Relaxed surfaces of Li2SSeCs2 (Pmma)

Miller indices refer to the conventional cell with roughly a = 6.5 Å, b = 6.5 Å, c = 8.0 Å. A slab's termination, or an adsorbate's site, needn't be the most stable one. Unless it was free, the lattice is the bulk crystal's, which may come from another functional.

A (110) slab (12 Cs, 12 Li, 6 S and 6 Se atoms), relaxed in r2SCAN:
36
Lattice="7.943 0 0 0 9.1625 0 0 0 27.959" pbc="T T F"
Cs 5.601 5.663 7.929
Cs 5.145 1.202 8.077
Se 1.443 5.711 8.34
Li 0.58 8.131 8.542
S 1.543 1.168 8.56
Li 0.537 3.339 8.642
S 6.703 3.431 10.441
Se 6.622 8.026 10.381
Li 0.099 1.199 10.503
Li 0.082 5.671 10.553
Cs 2.962 3.498 10.686
Cs 2.886 7.957 10.674
Li 0.019 3.487 12.739
Cs 5.331 1.123 12.807
Cs 5.315 5.754 12.809
Se 1.325 1.143 12.88
S 1.216 5.729 12.863
Li 0.039 7.967 12.865
Se 6.618 3.436 15.079
Li 7.904 5.774 15.094
Cs 2.628 7.988 15.15
S 6.727 8.013 15.096
Li 7.924 1.093 15.22
Cs 2.612 3.457 15.152
Cs 4.981 1.082 17.273
Cs 5.057 5.784 17.285
Li 7.861 8.071 17.406
S 1.24 1.148 17.518
Li 7.844 3.38 17.456
Se 1.321 5.716 17.578
Li 7.406 1.24 19.317
S 6.4 3.411 19.399
Li 7.363 5.611 19.417
Se 6.5 8.03 19.619
Cs 2.798 3.377 19.882
Cs 2.342 8.079 20.03

A (110) slab (20 Cs, 20 Li, 10 S and 10 Se atoms), relaxed in r2SCAN with the first 24 atoms held:
60
Lattice="7.943 0 0 0 9.1625 0 0 0 37.1214" pbc="T T F"
Cs 2.631 3.435 15.125
Se 6.626 3.435 15.125
Li 0 5.788 15.062
Cs 2.695 8.016 15.125
S 6.711 8.016 15.125
Li 0 1.081 15.188
S 1.232 1.144 17.415
Cs 5.248 1.144 17.415
Se 1.317 5.725 17.415
Cs 5.312 5.725 17.415
Li 0 8.079 17.352
Li 0 3.371 17.478
Li 0 1.206 19.643
Cs 2.695 3.434 19.706
S 6.711 3.434 19.706
Cs 2.631 8.015 19.706
Se 6.626 8.015 19.706
Li 0 5.662 19.769
Li 0 3.497 21.934
Se 1.317 1.143 21.997
Cs 5.312 1.143 21.997
S 1.232 5.724 21.997
Cs 5.248 5.724 21.997
Li 0 7.952 22.06
Cs 5.556 5.665 7.941
Cs 5.114 1.201 8.078
Se 1.402 5.712 8.328
Li 0.54 8.133 8.543
S 1.498 1.169 8.556
Li 0.497 3.338 8.641
S 6.669 3.433 10.448
Se 6.588 8.024 10.389
Li 0.065 1.199 10.499
Li 0.053 5.673 10.549
Cs 2.936 3.501 10.672
Cs 2.861 7.955 10.658
Li 0.011 3.488 12.737
Cs 5.319 1.131 12.819
S 1.198 5.732 12.842
Cs 5.301 5.747 12.831
Se 1.295 1.139 12.856
Li 0.028 7.967 12.869
Cs 2.624 3.447 24.303
Se 6.648 3.438 24.266
Li 7.915 5.773 24.253
Cs 2.642 7.993 24.29
S 6.745 8.009 24.279
Li 7.932 1.09 24.385
Cs 5.007 1.077 26.449
Cs 5.082 5.785 26.463
Li 7.878 3.379 26.623
Li 7.89 8.067 26.572
S 1.274 1.144 26.674
Se 1.355 5.716 26.733
Li 7.446 1.24 28.48
S 6.445 3.409 28.565
Li 7.403 5.608 28.579
Se 6.541 8.029 28.793
Cs 2.829 3.376 29.043
Cs 2.387 8.075 29.18
